Relaxed structures: Immm Na2PtO2(011) on P-43m Cu3VS4(110)

5 cells of Na2PtO2(011) on 2 of Cu3VS4(110), with [5-11] along [1-11]; the film is strained by +2.8% and −3.6% in the plane and +0.1% along its normal. The learned potential PET-MAD placed the film on the substrate, for up to three pairs of terminations. DFT then relaxed up to 6 Å on each side of the interface, with the rest of the substrate held and the rest of the film rigid, and the same atoms of each slab alone.

The interface (36 Cu, 50 Na, 50 O, 25 Pt, 48 S and 12 V atoms), relaxed in r2SCAN+rVV10:
221
Lattice="5.3421 7.5549 0 -5.3421 7.5549 0 0 0 56" pbc="T T F"
S -1.387 7.675 6.621
S 3.956 7.675 6.621
Cu -2.44 9.541 6.983
Cu 2.902 9.541 6.983
Cu 0 0.023 8.432
S -3.916 5.793 8.393
S 1.426 5.793 8.393
V -2.674 7.538 8.427
V 2.669 7.538 8.427
Cu 0 7.578 8.432
S -3.98 9.416 8.515
S 1.362 9.416 8.515
S -1.402 7.523 10.233
S 3.94 7.523 10.233
Cu -2.714 5.657 10.321
Cu 2.628 5.657 10.321
S -1.4 3.78 10.437
Cu -2.647 9.424 10.359
Cu 2.695 9.424 10.359
S -1.4 11.335 10.437
S 1.397 1.975 12.236
V -2.671 3.777 12.236
Cu 0 3.777 12.236
V 2.671 3.777 12.236
S -3.945 5.579 12.236
S 1.397 5.58 12.236
S 1.397 9.53 12.236
Cu 0 11.332 12.236
S -1.397 3.777 14.038
S -1.397 11.332 14.038
Cu -2.671 5.666 14.125
Cu 2.671 5.666 14.125
Cu -2.671 9.444 14.125
Cu 2.671 9.444 14.125
S -1.397 7.555 14.211
S 3.945 7.555 14.211
Cu 0 0 16.013
S -3.945 5.753 16.013
S 1.397 5.753 16.013
V -2.671 7.555 16.013
Cu 0 7.555 16.013
V 2.671 7.555 16.013
S -3.945 9.357 16.013
S 1.397 9.357 16.013
S -1.397 7.555 17.816
S 3.945 7.555 17.816
Cu -2.671 5.666 17.902
Cu 2.671 5.666 17.902
Cu -2.671 9.444 17.902
Cu 2.671 9.444 17.902
S -1.397 3.777 17.989
S -1.397 11.332 17.989
S 1.397 1.975 19.791
V -2.671 3.777 19.791
Cu 0 3.777 19.791
V 2.671 3.777 19.791
S -3.945 5.579 19.791
S 1.397 5.58 19.791
S 1.397 9.53 19.791
Cu 0 11.332 19.791
S -1.397 3.777 21.593
S -1.397 11.332 21.593
Cu -2.671 5.666 21.68
Cu 2.671 5.666 21.68
Cu -2.671 9.444 21.68
Cu 2.671 9.444 21.68
S -1.397 7.555 21.766
S 3.945 7.555 21.766
V -2.684 7.56 23.545
S -3.977 9.357 23.504
Cu 0.001 15.103 23.541
S -3.957 5.754 23.557
S 1.432 5.758 23.632
Cu 0.009 7.549 23.578
V 2.689 7.562 23.586
S 1.412 9.358 23.578
Cu -2.709 9.472 25.346
S -1.422 7.588 25.354
S 3.999 7.591 25.365
Cu 2.761 9.51 25.421
S -1.356 11.311 25.444
S -1.375 3.899 25.453
Cu -2.73 5.729 25.466
Cu 2.768 5.691 25.532
S 1.33 2.007 27.199
Cu 0.109 3.935 27.189
Cu 0.098 11.189 27.209
V -2.58 3.852 27.305
V -2.577 11.179 27.281
S 1.637 9.547 27.381
S 1.346 13.144 27.395
S 1.697 5.561 27.596
S -1.267 4.004 29.01
S -1.286 10.709 28.956
Cu -2.823 5.574 29.288
Cu 2.732 4.868 29.49
Na 0.598 9.071 30.342
Na 0.338 6.076 30.442
Na -4.943 7.59 30.366
Na 0.462 2.931 30.63
Na 0.369 11.997 30.643
O -3.379 6.028 31.089
O 1.893 4.54 31.287
O 1.963 7.54 31.251
O -3.428 9.023 31.328
O 1.897 10.547 31.428
Pt 3.207 6.042 31.793
Pt -2.138 7.538 31.769
Pt -2.186 4.511 31.908
Pt 3.176 9.049 31.877
Pt -2.213 10.548 31.93
O -0.886 6.027 32.339
O 4.471 7.514 32.318
O -0.949 9.039 32.39
O -0.951 3.025 32.485
O -0.944 12.075 32.451
Na 0.629 1.486 33.215
Na 0.64 4.53 33.206
Na 0.641 7.556 33.152
Na 0.603 10.531 33.242
Na 0.693 13.579 33.158
Na -1.699 3.005 34.616
Na -1.673 6.019 34.559
Na 3.671 7.543 34.567
Na -1.694 9.041 34.591
Na -1.682 12.061 34.609
O -0.103 7.533 35.347
O -0.101 13.58 35.343
O -0.111 1.488 35.368
O -0.108 4.514 35.366
O -0.116 10.553 35.38
Pt 1.135 3.002 35.931
Pt 1.135 6.024 35.931
Pt -4.207 7.535 35.931
Pt 1.135 9.046 35.931
Pt 1.135 12.068 35.931
O 2.37 4.503 36.514
O -2.972 6.014 36.514
O 2.37 7.525 36.514
O -2.972 9.036 36.514
O 2.37 10.547 36.514
Na -1.403 4.51 37.258
Na 3.94 6.021 37.258
Na -1.403 7.532 37.258
Na 3.94 9.043 37.258
Na -1.403 10.554 37.258
Na 1.637 4.514 38.694
Na -3.705 6.025 38.694
Na 1.637 7.536 38.694
Na -3.705 9.047 38.694
Na 1.637 10.558 38.694
O -2.136 4.521 39.436
O 3.206 6.032 39.436
O -2.136 7.543 39.436
O 3.206 9.054 39.436
O -2.136 10.565 39.436
Pt -0.902 3.002 40.02
Pt -0.902 6.024 40.02
Pt 4.44 7.535 40.02
Pt -0.902 9.046 40.02
Pt -0.902 12.068 40.02
O 0.333 1.481 40.603
O 0.333 4.503 40.603
O 0.333 7.525 40.603
O 0.333 10.547 40.603
O 0.333 13.569 40.603
Na 1.903 2.999 41.347
Na 1.903 6.021 41.347
Na -3.44 7.532 41.347
Na 1.902 9.043 41.347
Na 1.902 12.065 41.347
Na -0.4 1.492 42.783
Na -0.4 4.514 42.783
Na -0.4 7.536 42.783
Na -0.4 10.558 42.783
Na -0.4 13.58 42.783
O 1.169 3.01 43.525
O 1.168 6.032 43.525
O -4.174 7.543 43.525
O 1.169 9.054 43.525
O 1.168 12.076 43.525
Pt 2.403 4.513 44.109
Pt -2.939 6.024 44.109
Pt 2.403 7.535 44.109
Pt -2.939 9.046 44.109
Pt 2.403 10.557 44.109
O -1.704 4.503 44.692
O 3.638 6.014 44.692
O -1.704 7.525 44.692
O 3.638 9.036 44.692
O -1.704 10.547 44.692
Na -0.113 2.993 45.441
Na -0.113 6.015 45.441
Na 5.229 7.526 45.441
Na -0.113 9.037 45.441
Na -0.113 12.059 45.441
Na -2.408 4.505 46.845
Na 2.934 6.016 46.845
Na -2.408 7.527 46.845
Na 2.934 9.038 46.845
Na -2.408 10.549 46.845
O -0.819 2.996 47.622
O -0.819 6.018 47.622
O 4.523 7.529 47.622
O -0.819 9.04 47.622
O -0.819 12.062 47.622
Pt 0.428 1.485 48.2
Pt 0.428 4.507 48.2
Pt 0.428 7.529 48.2
Pt 0.428 10.551 48.2
Pt 0.428 13.573 48.2
O 1.66 2.996 48.789
O 1.66 6.018 48.789
O -3.682 7.529 48.789
O 1.66 9.04 48.789
O 1.66 12.062 48.789
Na 3.175 4.507 49.429
Na -2.167 6.018 49.429
Na 3.175 7.529 49.429
Na -2.167 9.04 49.429
Na 3.175 10.551 49.429

The strained slab of Immm Na2PtO2(011) alone (50 Na, 50 O and 25 Pt atoms), relaxed in r2SCAN+rVV10:
125
Lattice="5.3421 7.5549 0 -5.3421 7.5549 0 0 0 32" pbc="T T F"
Na 0.416 2.989 6.605
Na 0.417 6.011 6.604
Na -4.925 7.522 6.604
Na 0.417 9.033 6.604
Na 0.417 12.055 6.604
O 1.928 4.5 7.224
O -3.414 6.011 7.224
O 1.928 7.522 7.223
O -3.414 9.033 7.224
O 1.928 10.544 7.225
Pt -2.174 4.5 7.799
Pt 3.168 6.011 7.799
Pt -2.174 7.522 7.799
Pt 3.169 9.033 7.799
Pt -2.174 10.544 7.799
O -0.933 2.989 8.394
O -0.933 6.011 8.393
O 4.41 7.522 8.393
O -0.933 9.033 8.394
O -0.933 12.055 8.394
Na 0.656 1.478 9.183
Na 0.656 4.5 9.183
Na 0.656 7.522 9.182
Na 0.655 10.544 9.183
Na 0.656 13.566 9.182
Na -1.658 2.993 10.568
Na -1.657 6.014 10.568
Na 3.685 7.525 10.567
Na -1.657 9.036 10.568
Na -1.657 12.058 10.568
O -0.074 1.482 11.342
O -0.074 4.504 11.342
O -0.074 7.526 11.342
O -0.074 10.548 11.342
O -0.074 13.57 11.342
Pt 1.173 2.994 11.906
Pt 1.173 6.016 11.906
Pt -4.17 7.527 11.906
Pt 1.172 9.038 11.906
Pt 1.173 12.06 11.906
O 2.407 4.495 12.489
O -2.935 6.006 12.489
O 2.407 7.518 12.489
O -2.935 9.028 12.489
O 2.407 10.539 12.489
Na -1.365 4.502 13.233
Na 3.977 6.013 13.233
Na -1.365 7.524 13.233
Na 3.977 9.035 13.233
Na -1.365 10.546 13.233
Na 1.675 4.506 14.668
Na -3.668 6.017 14.668
Na 1.675 7.528 14.668
Na -3.668 9.039 14.668
Na 1.675 10.55 14.668
O -2.099 4.513 15.411
O 3.243 6.024 15.411
O -2.099 7.535 15.411
O 3.243 9.046 15.411
O -2.099 10.557 15.411
Pt -0.865 2.994 15.995
Pt -0.865 6.016 15.995
Pt 4.477 7.527 15.995
Pt -0.865 9.038 15.995
Pt -0.865 12.06 15.995
O 0.37 1.474 16.578
O 0.37 4.495 16.578
O 0.37 7.518 16.578
O 0.37 10.539 16.578
O 0.37 13.561 16.578
Na 1.94 2.991 17.322
Na 1.94 6.013 17.322
Na -3.402 7.524 17.322
Na 1.94 9.035 17.322
Na 1.94 12.057 17.322
Na -0.363 1.484 18.757
Na -0.363 4.506 18.757
Na -0.363 7.528 18.757
Na -0.363 10.55 18.757
Na -0.363 13.572 18.757
O 1.206 3.002 19.5
O 1.206 6.024 19.5
O -4.136 7.535 19.5
O 1.206 9.046 19.5
O 1.206 12.068 19.5
Pt 2.44 4.505 20.084
Pt -2.902 6.016 20.084
Pt 2.44 7.527 20.084
Pt -2.902 9.038 20.084
Pt 2.44 10.549 20.084
O -1.667 4.495 20.667
O 3.675 6.006 20.667
O -1.667 7.518 20.667
O 3.675 9.028 20.667
O -1.667 10.539 20.667
Na -0.076 2.985 21.416
Na -0.076 6.007 21.416
Na 5.267 7.518 21.416
Na -0.075 9.029 21.416
Na -0.076 12.051 21.416
Na -2.371 4.497 22.82
Na 2.971 6.008 22.82
Na -2.371 7.519 22.82
Na 2.971 9.03 22.82
Na -2.371 10.541 22.82
O -0.781 2.988 23.597
O -0.781 6.01 23.597
O 4.561 7.521 23.597
O -0.781 9.032 23.597
O -0.781 12.054 23.597
Pt 0.465 1.477 24.175
Pt 0.465 4.499 24.175
Pt 0.465 7.521 24.175
Pt 0.465 10.543 24.175
Pt 0.465 13.565 24.175
O 1.697 2.988 24.764
O 1.697 6.01 24.764
O -3.645 7.521 24.764
O 1.697 9.032 24.764
O 1.697 12.054 24.764
Na -2.129 6.01 25.404
Na 3.213 7.521 25.404
Na -2.129 9.032 25.404
Na 3.213 10.543 25.404
Na -2.129 12.054 25.404
